Relaxed point defects in ScGaS3 (Cmc21)

Each is one defect in a periodic cell, named by the atoms that it adds and removes. Nearby atoms may have rearranged, and its site needn't be the most stable one. Unless it was free, the lattice is the bulk crystal's, which may come from another functional.

One S vacancy (Ga10S29Sc10, charge +2), relaxed in r2SCAN+rVV10:
49
Lattice="7.4048 0 -6.1021 5.5536 9.6161 0 5.5536 -9.6161 6.1021" pbc="T T T"
Sc 9.256 3.227 -4.469
Ga 9.264 7.433 -3.965
Ga 12.96 7.446 -3.977
S 7.415 2.046 -3.171
S 11.135 1.954 -3.232
S 5.557 -1.215 -3.008
S 9.26 -1.226 -3.011
S 9.268 5.324 -2.903
S 12.964 5.354 -2.909
Sc 9.257 -3.215 -1.37
Sc 7.411 6.382 -1.371
Sc 11.109 6.4 -1.374
Sc 12.944 -3.199 -1.302
Ga 10.563 2.423 -1.212
Ga 15.354 2.429 -1.191
Ga 3.698 2.142 -0.974
Ga 7.289 2.145 -0.949
S 3.711 -2.13 -0.084
S 7.406 -2.127 -0.077
S 11.084 -2.068 -0.079
S 14.803 -2.033 -0.08
S 5.585 7.569 -0.094
S 1.89 1.161 0.014
S 5.505 1.186 0.048
S 9.179 1.191 -0.015
S 16.745 1.193 -0.015
S 9.193 -5.47 0.096
S 12.959 -5.407 0.108
S 11.191 4.128 0.089
S 3.697 4.23 0.096
S 7.413 4.225 0.117
Sc 5.543 3.306 1.644
Sc 11.138 -6.376 1.723
Sc 9.253 3.236 1.671
Sc 7.421 -6.206 1.877
Ga 3.7 -2.195 2.136
Ga 11.108 -2.171 2.145
Ga 7.405 -2.097 2.143
S 9.232 -7.573 2.885
S 7.391 1.971 2.878
S 11.15 2.055 2.883
S 5.532 -1.211 3.105
S 9.266 -1.18 3.098
S 12.967 -1.218 3.089
S 3.718 -4.295 3.216
S 11.084 -4.254 3.201
S 7.413 -4.193 3.248
Sc 9.282 -3.173 4.793
Ga 5.667 -7.485 5.128

One S vacancy (Ga10S29Sc10, charge -2), loosely relaxed in r2SCAN+rVV10:
49
Lattice="7.4048 0 -6.1021 5.5536 9.6161 0 5.5536 -9.6161 6.1021" pbc="T T T"
Sc 9.3 3.191 -4.386
Ga 9.272 7.436 -4.01
Ga 12.957 7.443 -3.995
S 7.391 2.129 -3.156
S 5.552 -1.208 -3.051
S 9.259 -1.198 -3.063
S 11.1 2.148 -3.044
S 9.262 5.379 -2.937
S 12.963 5.389 -2.917
Sc 12.978 -3.256 -1.412
Sc 7.414 6.369 -1.362
Sc 9.265 -3.241 -1.338
Sc 11.112 6.337 -1.329
Ga 3.709 2.213 -1.009
Ga 7.389 2.201 -0.931
Ga 11.333 2.01 -0.684
Ga 14.555 1.993 -0.705
S 14.823 -2.069 -0.14
S 3.686 -2.025 -0.139
S 7.4 -2.01 -0.147
S 11.159 -2.007 -0.143
S 5.542 7.52 -0.129
S 1.89 1.233 -0.025
S 5.519 1.236 -0.009
S 9.164 1.228 0.041
S 16.759 1.249 -0.015
S 13.016 -5.35 0.105
S 3.716 4.256 0.138
S 9.3 -5.183 0.213
S 7.37 4.269 0.157
S 11.026 4.418 0.237
Sc 7.396 -6.489 1.371
Sc 11.105 -6.388 1.58
Sc 5.548 3.176 1.747
Sc 9.233 3.183 1.684
Ga 3.693 -2.194 2.087
Ga 7.412 -2.247 2.069
Ga 11.114 -2.205 2.077
S 9.239 -7.525 2.861
S 11.159 2.054 2.865
S 5.566 -1.232 3.018
S 9.255 -1.249 3.031
S 12.961 -1.222 3.036
S 7.412 -4.301 3.139
S 7.385 2.171 3.062
S 11.141 -4.257 3.174
S 3.688 -4.238 3.185
Sc 9.25 -3.276 4.695
Ga 5.597 -7.422 5.097

One S vacancy (Ga10S29Sc10, charge +1, atomic moments summing to 0.5 μB), loosely relaxed in r2SCAN+rVV10:
49
Lattice="7.4048 0 -6.1021 5.5536 9.6161 0 5.5536 -9.6161 6.1021" pbc="T T T"
Sc 9.27 3.22 -4.416
Ga 9.251 7.439 -3.975
Ga 12.951 7.442 -3.983
S 7.401 2.049 -3.182
S 11.123 2.046 -3.169
S 5.549 -1.215 -3.021
S 9.252 -1.211 -3.031
S 9.258 5.356 -2.917
S 12.958 5.356 -2.924
Sc 9.246 -3.207 -1.393
Sc 7.414 6.381 -1.37
Sc 11.107 6.379 -1.372
Sc 12.939 -3.215 -1.324
Ga 15.187 2.374 -1.135
Ga 3.693 2.15 -0.986
Ga 7.379 2.151 -0.957
Ga 11.115 2.132 -0.931
S 3.708 -2.1 -0.101
S 7.403 -2.101 -0.095
S 11.083 -2.074 -0.091
S 14.796 -2.041 -0.095
S 5.573 7.562 -0.103
S 1.875 1.184 0.016
S 5.53 1.2 -0.008
S 9.24 1.201 0.004
S 16.699 1.202 -0.009
S 9.191 -5.427 0.101
S 12.955 -5.396 0.118
S 3.683 4.233 0.093
S 7.395 4.233 0.112
S 11.129 4.218 0.132
Sc 5.512 3.247 1.641
Sc 9.241 3.232 1.633
Sc 11.125 -6.376 1.713
Sc 7.36 -6.22 1.804
Ga 3.696 -2.188 2.12
Ga 11.101 -2.167 2.134
Ga 7.401 -2.114 2.127
S 9.205 -7.543 2.872
S 7.374 1.977 2.879
S 11.121 2.058 2.892
S 5.532 -1.21 3.089
S 9.257 -1.189 3.092
S 12.955 -1.207 3.08
S 3.703 -4.274 3.201
S 7.411 -4.204 3.228
S 11.087 -4.248 3.194
Sc 9.271 -3.193 4.781
Ga 5.63 -7.463 5.133

One S vacancy (Ga10S29Sc10, charge -1, atomic moments summing to 0.7 μB), relaxed in r2SCAN+rVV10:
49
Lattice="7.4048 0 -6.1021 5.5536 9.6161 0 5.5536 -9.6161 6.1021" pbc="T T T"
Sc 9.29 3.194 -4.396
Ga 9.266 7.433 -4.001
Ga 12.96 7.443 -3.994
S 7.396 2.091 -3.173
S 9.261 -1.201 -3.054
S 11.134 2.137 -3.071
S 5.552 -1.209 -3.048
S 9.266 5.368 -2.931
S 12.966 5.378 -2.926
Sc 9.26 -3.231 -1.363
Sc 12.963 -3.25 -1.383
Sc 7.417 6.367 -1.368
Sc 11.12 6.363 -1.356
Ga 3.698 2.173 -0.994
Ga 7.443 2.168 -0.944
Ga 11.394 2.108 -0.771
Ga 14.505 2.107 -0.8
S 3.699 -2.056 -0.128
S 14.816 -2.076 -0.127
S 7.407 -2.024 -0.136
S 11.135 -2.036 -0.126
S 5.554 7.526 -0.124
S 1.858 1.211 -0.007
S 5.549 1.217 -0.024
S 9.288 1.237 0.018
S 16.625 1.254 -0.02
S 12.989 -5.374 0.116
S 3.705 4.233 0.118
S 7.404 4.246 0.133
S 9.271 -5.259 0.168
S 11.066 4.349 0.188
Sc 7.393 -6.363 1.552
Sc 11.101 -6.392 1.615
Sc 5.559 3.191 1.689
Sc 9.244 3.192 1.684
Ga 3.701 -2.186 2.098
Ga 7.409 -2.201 2.085
Ga 11.109 -2.191 2.098
S 9.224 -7.538 2.872
S 11.152 2.063 2.891
S 5.561 -1.223 3.046
S 7.378 2.137 3.014
S 9.255 -1.231 3.054
S 12.962 -1.22 3.05
S 7.411 -4.271 3.162
S 11.125 -4.257 3.177
S 3.697 -4.245 3.185
Sc 9.26 -3.258 4.72
Ga 5.539 -7.452 5.13

One Sc vacancy (Ga10S30Sc9, charge -3), relaxed in r2SCAN+rVV10:
49
Lattice="7.4048 0 -6.1021 5.5536 9.6161 0 5.5536 -9.6161 6.1021" pbc="T T T"
Sc 9.244 3.236 -4.458
Ga 12.96 7.438 -3.989
Ga 9.258 7.463 -3.982
S 7.397 2.141 -3.151
S 11.096 2.158 -3.149
S 5.563 -1.221 -3.021
S 9.258 -1.228 -3.034
S 9.247 5.392 -2.947
S 12.964 5.372 -2.934
Sc 13.01 -3.284 -1.405
Sc 7.398 6.354 -1.36
Sc 9.276 -3.323 -1.32
Sc 11.117 6.298 -1.33
Ga 3.721 2.181 -0.999
Ga 7.441 2.196 -0.927
Ga 11.214 2.215 -0.879
Ga 14.721 2.201 -0.877
S 3.698 -2.065 -0.133
S 7.412 -2.087 -0.111
S 11.126 -2.098 -0.119
S 14.813 -2.084 -0.101
S 12.959 1.063 -0.129
S 5.542 7.517 -0.114
S 1.845 1.248 0.014
S 5.578 1.226 0.025
S 9.287 1.221 -0.007
S 16.629 1.218 0.025
S 12.94 -5.363 0.148
S 9.271 -5.342 0.091
S 3.725 4.257 0.135
S 7.413 4.261 0.148
S 11.075 4.282 0.08
Sc 10.963 -6.42 1.7
Sc 5.578 3.211 1.69
Sc 9.407 3.19 1.723
Ga 7.401 -2.257 2.124
Ga 3.703 -2.183 2.097
Ga 11.107 -2.171 2.102
S 9.201 -7.504 2.942
S 11.183 2.124 2.944
S 5.55 -1.218 3.034
S 9.251 -1.209 3.044
S 7.437 2.159 2.961
S 12.952 -1.209 3.079
S 7.413 -4.259 3.205
S 3.71 -4.233 3.157
S 11.114 -4.235 3.179
Sc 9.205 -3.263 4.685
Ga 5.501 -7.433 5.11

One Sc vacancy (Ga10S30Sc9, charge -2, atomic moments summing to 0.6 μB), relaxed in r2SCAN+rVV10:
49
Lattice="7.4048 0 -6.1021 5.5536 9.6161 0 5.5536 -9.6161 6.1021" pbc="T T T"
Sc 9.244 3.235 -4.431
Ga 12.958 7.437 -3.986
Ga 9.26 7.452 -3.977
S 7.351 2.141 -3.157
S 11.105 2.139 -3.149
S 5.559 -1.226 -3.011
S 9.258 -1.229 -3.029
S 9.25 5.379 -2.931
S 12.963 5.367 -2.931
Sc 13.011 -3.264 -1.407
Sc 7.399 6.366 -1.359
Sc 9.275 -3.308 -1.325
Sc 11.121 6.303 -1.323
Ga 3.691 2.186 -0.994
Ga 7.434 2.201 -0.933
Ga 11.207 2.217 -0.888
Ga 14.733 2.203 -0.915
S 3.702 -2.071 -0.125
S 7.414 -2.08 -0.108
S 11.126 -2.096 -0.117
S 14.813 -2.071 -0.096
S 12.971 1.061 -0.126
S 5.544 7.522 -0.11
S 1.847 1.231 0.034
S 5.558 1.232 -0.006
S 9.288 1.232 -0.004
S 16.631 1.225 0.016
S 9.241 -5.358 0.085
S 12.942 -5.363 0.146
S 3.71 4.251 0.132
S 11.118 4.267 0.109
S 7.42 4.261 0.15
Sc 10.964 -6.371 1.655
Sc 5.578 3.219 1.686
Sc 9.398 3.232 1.682
Ga 3.702 -2.179 2.104
Ga 7.404 -2.244 2.126
Ga 11.108 -2.175 2.103
S 9.138 -7.552 2.916
S 7.465 2.134 2.93
S 5.552 -1.211 3.042
S 9.26 -1.2 3.047
S 11.223 2.073 2.955
S 12.953 -1.217 3.081
S 7.418 -4.253 3.211
S 3.715 -4.24 3.162
S 11.108 -4.243 3.183
Sc 9.212 -3.247 4.696
Ga 5.532 -7.432 5.148

One Ga vacancy (Ga9S30Sc10, charge -2, atomic moments summing to 0.6 μB), relaxed in r2SCAN+rVV10:
49
Lattice="7.4048 0 -6.1021 5.5536 9.6161 0 5.5536 -9.6161 6.1021" pbc="T T T"
Sc 9.168 3.132 -4.324
Ga 9.249 7.419 -3.982
Ga 12.954 7.416 -3.994
S 11.167 2.087 -3.185
S 7.384 2.134 -3.081
S 5.549 -1.21 -3.049
S 9.255 -1.229 -3.048
S 9.26 5.364 -2.904
S 12.948 5.365 -2.912
Sc 9.262 -3.266 -1.383
Sc 12.948 -3.259 -1.366
Sc 11.117 6.381 -1.373
Sc 7.407 6.289 -1.31
Ga 11.127 2.162 -0.953
Ga 14.837 2.213 -0.978
Ga 3.662 2.183 -0.915
S 3.711 -2.054 -0.117
S 7.421 -2.069 -0.118
S 11.104 -2.08 -0.109
S 14.798 -2.08 -0.111
S 5.538 1.321 -0.093
S 9.299 1.292 -0.077
S 5.544 7.551 -0.118
S 1.803 1.201 0.002
S 13.009 1.234 -0.007
S 16.657 1.213 -0.019
S 9.295 -5.359 0.136
S 12.954 -5.358 0.147
S 11.153 4.282 0.113
S 3.618 4.272 0.151
S 7.397 4.355 0.232
Sc 5.586 3.213 1.545
Sc 9.212 3.176 1.515
Sc 7.41 -6.383 1.66
Sc 11.188 -6.469 1.757
Ga 3.695 -2.217 2.106
Ga 7.408 -2.176 2.106
Ga 11.105 -2.189 2.122
S 9.213 -7.518 2.95
S 7.406 2.078 2.907
S 11.097 2.13 2.926
S 5.547 -1.225 3.055
S 9.252 -1.216 3.071
S 12.954 -1.239 3.079
S 3.72 -4.268 3.185
S 7.407 -4.243 3.177
S 11.098 -4.25 3.192
Sc 9.258 -3.27 4.757
Ga 5.542 -7.413 5.15

One interstitial S atom (Ga10S31Sc10, charge -2), relaxed in r2SCAN+rVV10:
51
Lattice="7.4048 0 -6.1021 5.5536 9.6161 0 5.5536 -9.6161 6.1021" pbc="T T T"
Sc 9.255 3.225 -4.34
Ga 9.255 7.41 -3.995
Ga 12.954 7.378 -4.01
S 7.409 1.972 -3.177
S 11.115 1.965 -3.197
S 9.287 -1.291 -3.099
S 5.578 -1.242 -3.093
S 9.269 5.366 -2.863
S 12.901 5.359 -2.876
S 11.098 -4.597 -2.434
Sc 9.281 -3.314 -1.394
Sc 12.876 -3.279 -1.385
Sc 7.587 6.465 -1.177
Sc 10.941 6.471 -1.167
Ga 7.411 2.026 -0.95
Ga 11.172 1.964 -0.96
Ga 14.82 2.197 -0.956
Ga 3.709 2.067 -0.882
S 3.675 -1.193 -0.615
S 14.817 -2.174 -0.122
S 7.407 -2.086 -0.106
S 11.064 -2.061 -0.116
S 5.55 7.501 -0.127
S 13.052 1.068 0.008
S 16.674 1.25 -0.005
S 1.765 1.278 0.037
S 11.342 4.038 -0.04
S 7.201 4.09 -0.021
S 5.575 1.166 0.098
S 9.278 1.203 0.08
S 9.239 -5.402 0.234
S 3.673 4.19 0.156
S 12.989 -5.334 0.255
S 9.283 5.903 0.742
Ga 3.701 -1.65 1.624
Sc 9.271 3.502 1.614
Sc 7.403 -6.489 1.694
Sc 11.11 -6.391 1.737
Sc 5.568 3.243 1.723
Ga 11.096 -2.251 2.101
Ga 7.391 -2.207 2.108
S 7.441 2.12 2.922
S 11.061 2.097 2.928
S 9.283 -7.585 2.99
S 5.505 -1.26 3.018
S 12.923 -1.252 3.002
S 9.246 -1.28 3.089
S 7.371 -4.29 3.167
S 11.172 -4.273 3.227
Sc 9.266 -3.323 4.725
Ga 5.521 -7.319 5.144

One interstitial S atom (Ga10S31Sc10, charge -1, atomic moments summing to 0.7 μB), relaxed in r2SCAN+rVV10:
51
Lattice="7.4048 0 -6.1021 5.5536 9.6161 0 5.5536 -9.6161 6.1021" pbc="T T T"
Sc 9.255 3.221 -4.354
Ga 9.255 7.412 -4
Ga 12.949 7.377 -4.009
S 7.411 1.981 -3.19
S 11.111 1.963 -3.194
S 5.572 -1.246 -3.08
S 9.252 -1.254 -3.045
S 9.264 5.368 -2.861
S 12.91 5.352 -2.884
S 11.101 -4.559 -2.536
Sc 9.283 -3.331 -1.379
Sc 12.894 -3.303 -1.375
Sc 7.524 6.449 -1.238
Sc 10.99 6.437 -1.207
Ga 7.421 2.011 -0.964
Ga 11.153 1.969 -0.953
Ga 14.818 2.17 -0.96
Ga 3.702 2.167 -0.913
S 3.737 -1.27 -0.493
S 14.809 -2.161 -0.123
S 7.409 -2.093 -0.107
S 11.077 -2.089 -0.115
S 5.559 7.529 -0.122
S 13.034 1.08 0.01
S 5.538 1.17 0.035
S 16.668 1.225 0.003
S 1.803 1.274 0.009
S 7.261 4.074 0.009
S 11.265 4.05 -0.003
S 9.271 1.162 0.072
S 9.236 -5.413 0.203
S 12.985 -5.362 0.222
S 3.692 4.23 0.175
S 9.212 6.063 0.677
Sc 9.262 3.411 1.644
Sc 7.399 -6.48 1.687
Sc 11.111 -6.396 1.718
Sc 5.564 3.22 1.725
Ga 3.705 -1.576 1.801
Ga 7.413 -2.215 2.106
Ga 11.101 -2.241 2.105
S 7.431 2.076 2.915
S 11.07 2.065 2.92
S 9.276 -7.582 2.969
S 12.934 -1.243 3.015
S 9.253 -1.264 3.083
S 5.552 -1.236 3.065
S 7.384 -4.29 3.169
S 11.168 -4.272 3.229
Sc 9.267 -3.293 4.724
Ga 5.518 -7.369 5.137

One interstitial Sc atom (Ga10S30Sc11, charge +3), relaxed in r2SCAN+rVV10:
51
Lattice="7.4048 0 -6.1021 5.5536 9.6161 0 5.5536 -9.6161 6.1021" pbc="T T T"
Sc 9.21 3.363 -4.386
Ga 9.261 7.504 -3.969
Ga 12.919 7.489 -4.021
S 7.43 2.039 -3.159
S 9.389 -1.286 -3.137
S 11.12 2.171 -3.12
S 5.564 -1.187 -2.976
S 9.272 5.406 -2.886
S 13.03 5.431 -2.913
Sc 11.17 6.348 -1.381
Sc 7.342 6.373 -1.411
Sc 12.984 -3.247 -1.268
Sc 9.286 -3.269 -1.242
Ga 7.531 2.18 -0.957
Ga 3.7 2.376 -1
Ga 14.793 2.141 -0.916
Ga 11.133 2.094 -0.831
S 7.413 -2.023 -0.14
S 11.124 -2.038 -0.096
S 14.794 -2.026 -0.094
S 5.561 7.602 -0.129
S 3.707 -2.125 -0.023
S 9.261 1.1 0.025
S 1.917 1.269 0.032
S 5.495 1.274 0.01
S 12.951 -5.41 0.139
S 12.976 1.171 0.083
S 16.63 1.176 0.079
S 7.463 4.215 0.134
S 9.244 -5.392 0.163
S 11.071 4.206 0.152
S 3.704 4.333 0.176
Sc 3.715 0.121 1.462
Sc 7.394 -6.356 1.719
Sc 11.088 -6.383 1.728
Sc 9.267 3.085 1.727
Sc 5.626 3.362 1.692
Ga 3.706 -2.684 2.148
Ga 7.455 -2.15 2.079
Ga 11.1 -2.116 2.137
S 9.245 -7.578 2.935
S 5.432 -1.283 2.959
S 7.343 2.027 2.953
S 11.151 1.978 2.97
S 12.965 -1.193 3.121
S 9.236 -1.146 3.078
S 7.373 -4.191 3.192
S 11.072 -4.223 3.185
S 3.717 -4.496 3.391
Sc 9.237 -3.157 4.733
Ga 5.428 -7.461 5.163

One interstitial Sc atom (Ga10S30Sc11, charge +2, atomic moments summing to 0.7 μB), relaxed in r2SCAN+rVV10:
51
Lattice="7.4048 0 -6.1021 5.5536 9.6161 0 5.5536 -9.6161 6.1021" pbc="T T T"
Sc 9.241 3.33 -4.412
Ga 9.261 7.481 -3.955
Ga 12.909 7.481 -4.009
S 7.428 2.045 -3.165
S 9.353 -1.285 -3.114
S 11.115 2.171 -3.096
S 5.555 -1.188 -2.975
S 9.285 5.387 -2.886
S 13.004 5.42 -2.913
Sc 7.361 6.364 -1.408
Sc 11.152 6.351 -1.364
Sc 9.269 -3.266 -1.265
Sc 12.986 -3.249 -1.282
Ga 7.526 2.168 -0.96
Ga 3.71 2.385 -0.99
Ga 14.789 2.147 -0.916
Ga 11.13 2.1 -0.826
S 11.121 -2.054 -0.098
S 7.416 -2.035 -0.125
S 14.797 -2.045 -0.082
S 5.57 7.59 -0.12
S 3.701 -2.124 -0.028
S 9.259 1.105 0.042
S 1.91 1.296 0.008
S 5.509 1.289 -0.009
S 12.954 -5.411 0.128
S 12.981 1.177 0.093
S 16.624 1.18 0.069
S 7.451 4.211 0.13
S 9.245 -5.386 0.155
S 11.072 4.214 0.167
S 3.715 4.35 0.173
Sc 3.696 0.118 1.464
Sc 7.395 -6.356 1.712
Sc 11.103 -6.38 1.714
Sc 9.251 3.1 1.719
Sc 5.595 3.332 1.685
Ga 7.456 -2.153 2.093
Ga 11.11 -2.124 2.134
Ga 3.706 -2.632 2.156
S 9.254 -7.553 2.941
S 5.461 -1.289 2.981
S 7.343 2.029 2.959
S 11.142 1.994 2.954
S 12.967 -1.198 3.122
S 9.251 -1.15 3.074
S 7.393 -4.2 3.198
S 11.078 -4.225 3.181
S 3.709 -4.472 3.368
Sc 9.251 -3.152 4.734
Ga 5.437 -7.472 5.154

One interstitial Ga atom (Ga11S30Sc10, charge +3), relaxed in r2SCAN+rVV10:
51
Lattice="7.4048 0 -6.1021 5.5536 9.6161 0 5.5536 -9.6161 6.1021" pbc="T T T"
Sc 9.224 3.206 -4.351
Ga 9.288 7.467 -4.02
Ga 12.966 7.461 -4.018
S 5.565 -1.181 -3.062
S 7.403 1.987 -3.122
S 11.115 2.011 -3.136
S 9.229 -1.177 -3.019
S 9.244 5.384 -2.941
S 12.979 5.361 -2.942
Sc 9.236 -3.206 -1.378
Sc 7.413 6.446 -1.405
Sc 11.099 6.437 -1.448
Sc 12.995 -3.223 -1.341
Ga 3.664 2.085 -0.918
Ga 7.258 2.168 -0.926
Ga 11.242 2.199 -0.941
Ga 14.877 2.15 -0.869
S 7.388 -2.013 -0.163
S 11.12 -2.014 -0.171
S 3.708 -2.099 -0.11
S 14.85 -2.053 -0.148
S 5.543 7.559 -0.144
S 16.677 1.131 0.038
S 1.82 1.157 0.045
S 13.009 1.178 0.033
S 9.262 1.253 0.035
S 9.305 -5.382 0.133
S 5.514 1.16 0.094
S 7.31 4.257 0.069
S 11.201 4.274 0.075
S 12.951 -5.396 0.155
S 3.657 4.181 0.159
Sc 9.257 3.682 1.532
Sc 7.495 -6.369 1.645
Sc 11.126 -6.42 1.731
Sc 5.476 3.248 1.669
Ga 7.241 -2.301 2.015
Ga 11.267 -2.293 2.008
Ga 3.686 -2.051 2.114
Ga 9.267 0.776 2.295
S 9.257 -1.344 2.921
S 7.523 2.135 2.934
S 11.003 2.139 2.933
S 9.24 -7.568 2.959
S 12.967 -1.184 3.019
S 5.579 -1.188 3.078
S 7.431 -4.271 3.19
S 11.087 -4.251 3.185
S 3.72 -4.159 3.205
Sc 9.281 -3.35 4.865
Ga 5.544 -7.472 5.241

One interstitial Ga atom (Ga11S30Sc10, charge +1), relaxed in r2SCAN+rVV10:
51
Lattice="7.4048 0 -6.1021 5.5536 9.6161 0 5.5536 -9.6161 6.1021" pbc="T T T"
Sc 9.244 3.238 -4.429
Ga 9.26 7.467 -3.995
Ga 12.956 7.516 -3.997
S 7.414 2.033 -3.208
S 11.139 2.085 -3.214
S 5.547 -1.17 -3.021
S 9.267 -1.204 -3.002
S 12.935 5.42 -2.965
S 9.234 5.382 -2.93
Sc 9.268 -3.292 -1.406
Sc 11.081 6.399 -1.415
Sc 7.408 6.451 -1.383
Sc 12.959 -3.267 -1.301
Ga 3.629 2.211 -0.977
Ga 11.182 2.228 -0.995
Ga 7.409 2.308 -1.021
Ga 14.824 2.155 -0.886
S 7.41 -2.232 -0.068
S 11.088 -2.082 -0.131
S 14.81 -2.05 -0.118
S 3.71 -2.03 -0.119
S 5.556 7.605 -0.121
S 1.83 1.215 0
S 12.96 1.162 -0.029
S 16.664 1.177 0.009
S 5.566 1.306 -0.04
S 9.253 1.296 -0.049
S 12.93 -5.393 0.132
S 3.658 4.268 0.118
S 7.42 4.32 0.106
S 11.192 4.272 0.107
S 9.249 -5.385 0.168
Ga 7.413 0.185 1.481
Sc 9.325 3.341 1.622
Sc 5.521 3.351 1.64
Sc 7.413 -6.474 1.684
Sc 11.1 -6.392 1.687
Ga 7.402 -2.549 2.146
Ga 3.683 -2.174 2.101
Ga 11.13 -2.235 2.086
S 9.27 -7.619 2.917
S 11.059 2.034 2.902
S 5.615 -1.326 3.042
S 9.209 -1.339 3.02
S 12.936 -1.192 3.03
S 7.417 2.324 2.972
S 11.115 -4.273 3.211
S 3.733 -4.239 3.172
S 7.413 -4.449 3.336
Sc 9.283 -3.232 4.787
Ga 5.532 -7.458 5.131

One interstitial Ga atom (Ga11S30Sc10, charge +2, atomic moments summing to 0.7 μB), loosely relaxed in r2SCAN+rVV10:
51
Lattice="7.4048 0 -6.1021 5.5536 9.6161 0 5.5536 -9.6161 6.1021" pbc="T T T"
Sc 9.239 3.241 -4.417
Ga 9.258 7.487 -3.994
Ga 12.961 7.507 -3.997
S 7.399 2.057 -3.197
S 11.129 2.065 -3.194
S 5.558 -1.176 -3.016
S 9.264 -1.186 -3.009
S 9.234 5.395 -2.934
S 12.957 5.412 -2.931
Sc 9.288 -3.259 -1.401
Sc 11.07 6.4 -1.416
Sc 7.393 6.458 -1.396
Sc 12.977 -3.263 -1.295
Ga 3.62 2.15 -0.957
Ga 11.188 2.183 -0.979
Ga 7.401 2.346 -1.015
Ga 14.828 2.103 -0.887
S 11.107 -2.045 -0.156
S 7.41 -2.127 -0.056
S 3.706 -2.009 -0.146
S 14.82 -2.045 -0.122
S 5.542 7.594 -0.123
S 12.959 1.123 -0.016
S 1.82 1.193 0.028
S 16.673 1.171 0.032
S 5.622 1.28 0.014
S 9.194 1.283 -0.009
S 9.229 -5.408 0.121
S 12.938 -5.39 0.123
S 3.684 4.226 0.104
S 11.177 4.239 0.105
S 7.408 4.339 0.13
Ga 7.412 0.163 1.507
Sc 9.323 3.36 1.638
Sc 7.418 -6.508 1.689
Sc 11.095 -6.371 1.681
Sc 5.513 3.36 1.667
Ga 7.407 -2.615 2.125
Ga 11.139 -2.172 2.065
Ga 3.678 -2.13 2.07
S 9.291 -7.626 2.937
S 11.049 2.03 2.906
S 7.417 2.187 2.935
S 5.664 -1.286 2.971
S 9.158 -1.29 2.958
S 12.94 -1.161 3.038
S 3.746 -4.198 3.162
S 11.087 -4.216 3.173
S 7.417 -4.473 3.341
Sc 9.279 -3.238 4.789
Ga 5.535 -7.466 5.137

S in place of one Sc atom (Ga10S31Sc9, charge +1), loosely relaxed in r2SCAN+rVV10:
50
Lattice="7.4048 0 -6.1021 5.5536 9.6161 0 5.5536 -9.6161 6.1021" pbc="T T T"
Sc 9.267 3.239 -4.349
Ga 9.264 7.448 -3.98
Ga 12.957 7.446 -3.997
S 7.315 2.097 -3.205
S 11.137 2.016 -3.118
S 5.555 -1.208 -3.019
S 9.253 -1.216 -3.04
S 9.254 5.365 -2.912
S 12.953 5.361 -2.927
Sc 9.265 -3.227 -1.359
Sc 13.014 -3.168 -1.414
Sc 7.398 6.409 -1.357
Sc 11.12 6.378 -1.342
Ga 7.368 2.188 -0.978
Ga 14.917 2.351 -0.978
Ga 3.655 2.194 -0.913
Ga 10.994 2.313 -0.928
S 3.702 -2.065 -0.119
S 7.412 -2.067 -0.106
S 11.12 -2.056 -0.122
S 14.819 -2.011 -0.089
S 5.509 1.206 -0.056
S 16.704 1.246 -0.076
S 5.54 7.543 -0.115
S 1.862 1.172 0.024
S 9.216 1.236 0.006
S 13.03 -5.361 0.09
S 9.254 -5.318 0.137
S 3.685 4.236 0.131
S 7.354 4.25 0.123
S 12.975 1.274 0.181
S 11.097 4.284 0.152
Sc 11.116 -6.236 1.564
Sc 9.242 3.357 1.584
Sc 5.552 3.241 1.711
S 7.417 -6.974 1.865
Ga 3.699 -2.171 2.103
Ga 7.414 -2.223 2.12
Ga 11.096 -2.176 2.096
S 9.153 -7.752 2.826
S 11.239 1.856 2.832
S 7.454 2.061 2.929
S 5.554 -1.183 3.017
S 9.262 -1.19 3.048
S 12.949 -1.222 3.07
S 3.725 -4.255 3.189
S 11.099 -4.258 3.185
S 7.415 -4.236 3.239
Sc 9.209 -3.199 4.714
Ga 5.641 -7.423 5.179

S in place of one Sc atom (Ga10S31Sc9, charge -1), relaxed in r2SCAN+rVV10:
50
Lattice="7.4048 0 -6.1021 5.5536 9.6161 0 5.5536 -9.6161 6.1021" pbc="T T T"
Sc 9.233 3.252 -4.462
Ga 9.263 7.441 -3.989
Ga 12.955 7.444 -4.007
S 7.3 2.164 -3.205
S 11.079 2.176 -3.175
S 9.251 -1.224 -3.055
S 5.551 -1.223 -3.034
S 12.951 5.372 -2.953
S 9.248 5.367 -2.949
Sc 12.997 -3.154 -1.468
Sc 9.266 -3.289 -1.358
Sc 7.386 6.37 -1.402
Sc 11.121 6.318 -1.335
Ga 7.419 2.192 -0.979
Ga 3.712 2.082 -0.904
Ga 11.213 2.213 -0.909
Ga 14.691 2.201 -0.915
S 3.689 -2.07 -0.167
S 11.103 -2.067 -0.152
S 7.414 -2.015 -0.178
S 12.95 1.018 -0.191
S 14.806 -2.08 -0.097
S 5.544 7.529 -0.134
S 12.951 -5.42 -0.003
S 5.599 1.19 0.02
S 9.272 1.245 -0.047
S 16.583 1.196 0.029
S 3.696 4.205 0.036
S 9.217 -5.353 0.092
S 1.837 1.157 0.059
S 7.395 4.256 0.111
S 11.123 4.266 0.112
Sc 11.025 -6.299 1.517
Sc 9.323 3.291 1.56
Sc 5.567 3.222 1.681
Ga 3.693 -2.153 2.06
Ga 11.085 -2.142 2.066
Ga 7.396 -1.959 2.06
S 7.381 -6.69 2.786
S 9.147 -7.801 2.936
S 11.2 1.753 2.922
S 7.494 2.184 2.928
S 5.486 -1.089 3.003
S 9.298 -1.074 3.033
S 3.732 -4.225 3.128
S 11.072 -4.227 3.126
S 7.421 -3.965 3.115
S 12.95 -1.236 3.056
Sc 9.208 -3.18 4.669
Ga 5.51 -7.568 5.181
